Crystal record: Ga2VPO8 (P-4)

This crystal was modelled from GaVO4 (I-4; itself a constructed crystal) by making a 1 + 1 superlattice of V and P (001) planes.

VASP relaxed the cell in HSE06, with PBE PAW potentials (O, P, V_sv, Ga_d), a 520 eV cutoff, Gaussian smearing of 0.02 eV, 25% exact exchange screened at 0.2 1/Å, and energies, forces and stresses corrected to twice the k-points along each axis by r2SCAN's change. That geometry also served for LDA+U (GPAW; U = 3.25 eV on V 3d). A copy was also relaxed with r2SCAN (VASP).

Computing times, on virtual CPUs of a shared Intel Xeon server
Method | k-points | One run
HSE06 (VASP) | 3×3×2 | not given
r2SCAN (VASP) | 5×5×3 | not given
LDA+U (GPAW) | 5×5×3 | 3.2 min on 2 CPUs
MS0 (VASP) | 5×5×3 | not given
SCAN (GPAW) | 5×5×3 | 4.4 min on 4 CPUs
DSH (VASP) | 3×3×2 | not given
One run is the wall time to compute the 12-atom cell from scratch, at fixed geometry with those k-points, plus any analysis of its bands, orbitals and charges, which differs between methods. One run of DSH (VASP) leaves out the run for its permittivity. Semilocal runs correct the energies, forces and stresses of HSE06 (VASP) for a coarse k-mesh, and a single run's time leaves them out.

The formation energy's elemental references include orthorhombic P. Optical values are for the mean permittivity over polarisations, from direct transitions, broadened by 0.1 eV or more, and lack excitons, local fields and phonons. They have a k-mesh of their own (10×10×6), which can leave them a few per cent off. For HSE06 they come from its own bands, often on a coarser mesh. The onset of absorption is not the band gap. In tests on known crystals, it was typically 23% too low in PBEsol and 8% too low in r2SCAN, but 9% too high with the hybrid HSE06. The HSE06 k-mesh is coarse, which can put its gap about 0.05 eV off.

The crystal is tetragonal (P-4). Its primitive cell in POSCAR format:
Ga2VPO8
1.0
0 -5.1867 0
-5.1867 0 0
0 0 -7.7763
O P V Ga
8 1 1 2
Direct
0.1062 0.7213 0.8587
0.609 0.2408 0.3773
0.7787 0.6062 0.6413
0.2592 0.109 0.1227
0.8938 0.2787 0.8587
0.391 0.7592 0.3773
0.2213 0.3938 0.6413
0.7408 0.891 0.1227
0 0.5 0.75
0.5 0 0.25
0 0 0.9833
0.5 0.5 0.5167

Property | HSE06 | r2SCAN | LDA+U
Band gap (eV) | 5.39 | 3.93 | 3.90
Formation energy (eV/atom) | −2.281 | −2.321 | n/a
Volume per atom (Å³) | 17.43 | 16.58 | n/a
Onset of strong absorption (10 per μm), in eV | 5.55 | 4.17 | n/a

In HSE06 the gap is nearly direct in this ordered cell; the valence edge is mainly O p; the conduction edge is mainly V d. The hybrid DSH in the program VASP disagrees on the band gap, giving 8.20 eV. mBJ in the program VASP has no result, as it failed a test of convergence.

At 0 K, PBEsol in the program VASP finds no imaginary vibration at the zone centre.